Relaxed surfaces of NaAlSb3Bi (Pnma)

Miller indices refer to the conventional cell with roughly a = 10.2 Å, b = 4.2 Å, c = 17.3 Å. A slab's termination, or an adsorbate's site, needn't be the most stable one. Unless it was free, the lattice is the bulk crystal's, which may come from another functional.

A (001) slab (8 Al, 8 Bi, 8 Na and 24 Sb atoms), relaxed in r2SCAN+rVV10 with the first 16 atoms held:
48
Lattice="8.4494 0 0 0 10.2878 0 0 0 30.1009" pbc="T T F"
Al 3.169 8.294 12.849
Al 7.393 8.294 12.849
Sb 1.056 6.802 13.556
Sb 5.281 6.802 13.556
Na 1.056 3.499 14
Na 5.281 3.499 14
Sb 3.169 0.389 14.154
Sb 7.393 0.389 14.154
Sb 1.056 9.899 15.947
Sb 5.281 9.899 15.947
Na 3.169 6.789 16.101
Na 7.393 6.789 16.101
Sb 3.169 3.486 16.545
Sb 7.393 3.486 16.545
Al 1.056 1.994 17.251
Al 5.281 1.994 17.251
Sb 2.409 5.407 7.326
Sb 8.169 5.414 7.35
Na 5.276 8.752 7.747
Na 1.049 8.397 7.815
Sb 1.06 1.337 7.89
Sb 5.284 1.694 7.861
Al 3.036 3.027 8.475
Al 7.532 3.025 8.478
Sb 3.249 8.824 10.222
Sb 7.313 8.832 10.225
Bi 5.277 0.665 10.635
Bi 1.06 0.468 10.667
Bi 5.284 5.624 10.839
Bi 1.049 5.795 10.801
Sb 3.077 3.679 11.142
Sb 7.482 3.669 11.147
Sb 1.148 6.609 18.959
Sb 5.192 6.619 18.954
Bi 3.176 4.492 19.3
Bi 7.39 4.664 19.262
Bi 3.165 9.82 19.434
Bi 7.397 9.622 19.465
Sb 0.976 1.463 19.879
Sb 5.361 1.456 19.876
Al 1.189 7.261 21.626
Al 5.142 7.263 21.623
Sb 7.391 8.593 22.24
Sb 3.165 8.951 22.211
Na 3.176 1.891 22.286
Na 7.398 1.536 22.354
Sb 1.815 4.881 22.775
Sb 4.505 4.874 22.751

A (101) slab (8 Al, 8 Bi, 8 Na and 24 Sb atoms), relaxed in r2SCAN+rVV10 with the first 22 atoms held:
48
Lattice="4.2247 0 0 0 19.9343 0 0 0 31.2399" pbc="T T F"
Al 1.056 12.882 11.786
Sb 3.169 9.4 12.01
Sb 3.169 5.027 12.42
Bi 3.169 15.956 13.047
Sb 3.169 13.046 13.428
Na 1.056 2.706 13.669
Bi 1.056 6.488 13.874
Al 1.056 19.078 14.058
Na 1.056 10.873 14.753
Sb 3.169 0.519 14.971
Sb 1.056 16.559 15.018
Sb 3.169 8.685 16.222
Sb 1.056 4.79 16.269
Na 3.169 14.37 16.487
Al 3.169 6.165 17.182
Bi 3.169 18.756 17.366
Na 3.169 2.604 17.571
Sb 1.056 12.198 17.811
Bi 1.056 9.287 18.193
Sb 1.056 0.283 18.819
Sb 1.056 15.844 19.23
Al 3.169 12.362 19.454
Sb 3.169 3.262 7.206
Sb 1.056 19.181 8.329
Na 3.169 9.281 8.389
Na 3.169 16.726 8.356
Al 3.169 0.933 8.523
Bi 3.169 13.305 8.554
Sb 1.056 6.867 8.975
Bi 1.056 3.925 9.155
Sb 1.056 14.804 9.932
Sb 1.056 10.61 10.423
Al 3.169 7.031 10.644
Sb 3.169 1.347 11.236
Sb 1.056 19.338 11.277
Sb 1.056 3.962 20.004
Sb 3.169 5.906 19.963
Al 1.056 18.213 20.596
Sb 3.169 14.633 20.816
Sb 3.169 10.44 21.308
Bi 3.169 1.384 22.085
Sb 3.169 18.377 22.265
Al 1.056 4.377 22.717
Bi 1.056 11.939 22.686
Sb 3.169 6.063 22.911
Na 1.056 8.517 22.884
Na 1.056 15.963 22.851
Sb 1.056 2.047 24.034

A (103) slab (12 Al, 12 Bi, 12 Na and 36 Sb atoms), relaxed in r2SCAN+rVV10 with the first 30 atoms held:
72
Lattice="4.2247 0 0 0 35.2716 0 0 0 29.5146" pbc="T T F"
Sb 1.056 32.945 11.762
Al 3.169 34.592 11.866
Na 3.169 15.083 12.144
Na 1.056 11.187 12.39
Al 1.056 26.949 12.668
Sb 3.169 28.596 12.772
Sb 3.169 4.957 13.291
Bi 3.169 23.74 13.353
Bi 1.056 6.949 13.82
Sb 1.056 17.73 13.784
Al 1.056 20.446 13.797
Na 3.169 31.701 13.983
Sb 3.169 0.774 14.161
Sb 1.056 13.862 14.377
Sb 3.169 10.025 14.756
Sb 1.056 25.247 14.759
Sb 3.169 21.409 15.137
Sb 1.056 34.497 15.354
Na 1.056 3.57 15.532
Al 3.169 14.825 15.718
Sb 3.169 17.542 15.73
Bi 3.169 28.323 15.695
Bi 1.056 11.532 16.162
Sb 1.056 30.315 16.224
Sb 1.056 6.675 16.743
Al 3.169 8.323 16.846
Na 3.169 24.085 17.124
Na 1.056 20.189 17.37
Al 1.056 0.68 17.649
Sb 3.169 2.327 17.752
Sb 3.169 19.915 7.745
Na 1.056 2.274 7.859
Bi 3.169 14.657 8.142
Al 1.056 18.42 8.215
Sb 3.169 30.594 8.231
Sb 1.056 8.694 8.674
Sb 3.169 27.13 8.818
Bi 1.056 32.529 8.821
Al 1.056 11.325 9.103
Sb 1.056 4.916 9.373
Na 3.169 23.213 9.511
Sb 1.056 16.193 9.612
Sb 3.169 1.077 9.851
Sb 3.169 12.524 10.139
Sb 1.056 25.816 10.203
Sb 3.169 8.595 10.643
Na 1.056 29.711 10.647
Al 3.169 5.839 10.711
Bi 3.169 19.411 10.693
Bi 1.056 2.633 11.236
Sb 1.056 21.46 11.311
Sb 3.169 13.812 18.203
Bi 3.169 32.638 18.279
Bi 1.056 15.861 18.821
Al 1.056 29.433 18.804
Na 3.169 5.56 18.868
Sb 1.056 26.677 18.872
Sb 3.169 9.456 19.312
Sb 1.056 22.748 19.375
Sb 1.056 34.195 19.663
Sb 3.169 19.078 19.903
Na 1.056 12.058 20.004
Sb 3.169 30.356 20.142
Al 3.169 23.947 20.412
Bi 3.169 2.742 20.694
Sb 1.056 8.141 20.697
Sb 3.169 26.578 20.84
Sb 1.056 4.677 21.284
Al 3.169 16.852 21.3
Bi 1.056 20.615 21.372
Na 3.169 32.998 21.656
Sb 1.056 15.356 21.77

A (103) slab (12 Al, 12 Bi, 12 Na and 36 Sb atoms), relaxed in r2SCAN+rVV10 with the first 30 atoms held:
72
Lattice="4.2247 0 0 0 35.2716 0 0 0 29.5146" pbc="T T F"
Sb 1.056 32.945 11.762
Al 3.169 34.592 11.866
Na 3.169 15.083 12.144
Na 1.056 11.187 12.39
Al 1.056 26.949 12.668
Sb 3.169 28.596 12.772
Sb 3.169 4.957 13.291
Bi 3.169 23.74 13.353
Bi 1.056 6.949 13.82
Sb 1.056 17.73 13.784
Al 1.056 20.446 13.797
Na 3.169 31.701 13.983
Sb 3.169 0.774 14.161
Sb 1.056 13.862 14.377
Sb 3.169 10.025 14.756
Sb 1.056 25.247 14.759
Sb 3.169 21.409 15.137
Sb 1.056 34.497 15.354
Na 1.056 3.57 15.532
Al 3.169 14.825 15.718
Sb 3.169 17.542 15.73
Bi 3.169 28.323 15.695
Bi 1.056 11.532 16.162
Sb 1.056 30.315 16.224
Sb 1.056 6.675 16.743
Al 3.169 8.323 16.846
Na 3.169 24.085 17.124
Na 1.056 20.189 17.37
Al 1.056 0.68 17.649
Sb 3.169 2.327 17.752
Sb 3.169 19.947 7.761
Na 1.056 2.264 7.854
Bi 3.169 14.744 8.12
Sb 3.169 30.607 8.223
Al 1.056 18.466 8.261
Sb 1.056 8.652 8.659
Sb 3.169 27.144 8.809
Bi 1.056 32.541 8.82
Al 1.056 11.264 9.108
Sb 1.056 4.908 9.367
Na 3.169 23.246 9.513
Sb 1.056 16.216 9.634
Sb 3.169 1.067 9.843
Sb 3.169 12.54 10.055
Sb 1.056 25.829 10.195
Sb 3.169 8.583 10.634
Al 3.169 5.821 10.713
Bi 3.169 19.441 10.712
Na 1.056 29.736 10.652
Bi 1.056 2.626 11.233
Sb 1.056 21.499 11.331
Sb 3.169 13.773 18.184
Bi 3.169 32.646 18.282
Bi 1.056 15.831 18.803
Al 1.056 29.45 18.802
Na 3.169 5.536 18.863
Sb 1.056 26.688 18.88
Sb 3.169 9.443 19.32
Sb 1.056 22.732 19.46
Sb 1.056 34.204 19.672
Sb 3.169 19.056 19.88
Na 1.056 12.025 20.002
Sb 3.169 30.364 20.148
Al 3.169 24.007 20.407
Bi 3.169 2.731 20.695
Sb 1.056 8.128 20.705
Sb 3.169 26.62 20.855
Sb 1.056 4.665 21.292
Al 3.169 16.806 21.254
Bi 1.056 20.527 21.394
Na 3.169 33.007 21.661
Sb 1.056 15.325 21.754

A (102) slab (16 Al, 16 Bi, 16 Na and 48 Sb atoms), relaxed in r2SCAN+rVV10 with the first 32 atoms held:
96
Lattice="8.4494 0 0 0 26.7375 0 0 0 27.4755" pbc="T T F"
Sb 3.169 1.22 11.391
Sb 7.393 1.22 11.391
Sb 3.169 5.13 11.529
Sb 7.393 5.13 11.529
Sb 1.056 8.971 11.872
Sb 5.281 8.971 11.872
Na 3.169 15.457 12.312
Na 7.393 15.457 12.312
Sb 3.169 23.964 13.22
Sb 7.393 23.964 13.22
Sb 3.169 19.692 13.296
Sb 7.393 19.692 13.296
Bi 3.169 11.819 13.364
Bi 7.393 11.819 13.364
Na 1.056 3.515 13.496
Na 5.281 3.515 13.496
Na 3.169 7.388 13.98
Na 7.393 7.388 13.98
Bi 1.056 25.822 14.111
Bi 5.281 25.822 14.111
Sb 1.056 17.949 14.18
Sb 5.281 17.949 14.18
Sb 1.056 13.677 14.255
Sb 5.281 13.677 14.255
Na 1.056 22.184 15.164
Na 5.281 22.184 15.164
Sb 3.169 1.933 15.604
Sb 7.393 1.933 15.604
Sb 1.056 5.774 15.947
Sb 5.281 5.774 15.947
Sb 1.056 9.684 16.084
Sb 5.281 9.684 16.084
Sb 1.661 9.234 7.487
Sb 4.677 9.241 7.484
Sb 0.488 6.359 7.621
Sb 5.864 6.365 7.624
Bi 1.619 17.792 7.657
Bi 4.736 17.789 7.672
Na 3.171 26.615 8.118
Na 7.39 26.6 8.099
Sb 3.176 20.154 8.487
Sb 7.393 20.397 8.605
Na 1.037 14.242 9.224
Na 5.295 14.242 9.23
Sb 1.028 24.49 9.343
Sb 5.309 24.496 9.366
Sb 1.051 1.974 9.541
Sb 5.286 1.969 9.532
Al 1.143 10.671 9.845
Al 5.19 10.673 9.847
Al 1.019 4.731 9.94
Al 5.319 4.724 9.939
Bi 3.169 7.716 10.274
Bi 7.391 7.746 10.267
Sb 7.393 12.209 10.289
Sb 3.165 12.373 10.418
Sb 1.071 17.039 10.451
Sb 5.267 17.034 10.468
Bi 0.523 21.877 10.585
Bi 5.818 21.875 10.589
Al 7.395 18.669 10.686
Al 3.167 18.693 10.782
Al 3.158 25.197 10.869
Al 7.405 25.267 10.882
Al 1.05 12.447 16.603
Al 5.283 12.368 16.593
Al 1.058 18.934 16.698
Al 5.28 18.98 16.788
Bi 3.707 15.769 16.878
Bi 6.858 15.766 16.889
Sb 3.143 20.599 17.02
Sb 7.417 20.604 17.002
Sb 5.277 25.218 17.042
Bi 5.281 3.2 17.177
Sb 1.056 25.446 17.167
Bi 1.056 3.153 17.26
Al 3.219 6.173 17.524
Al 7.342 6.177 17.525
Al 3.281 0.213 17.602
Al 7.277 0.209 17.599
Sb 3.176 8.928 17.935
Sb 7.386 8.929 17.94
Sb 7.363 13.148 18.124
Sb 3.195 13.152 18.113
Na 7.482 23.392 18.247
Na 3.076 23.392 18.251
Sb 5.278 17.249 18.867
Sb 1.048 17.492 19.008
Na 1.057 11.025 19.356
Na 5.277 11.04 19.373
Sb 3.805 4.532 19.84
Sb 6.763 4.53 19.839
Bi 2.604 19.861 19.82
Bi 7.935 19.86 19.804
Sb 3.83 1.537 19.996
Sb 6.732 1.533 19.995
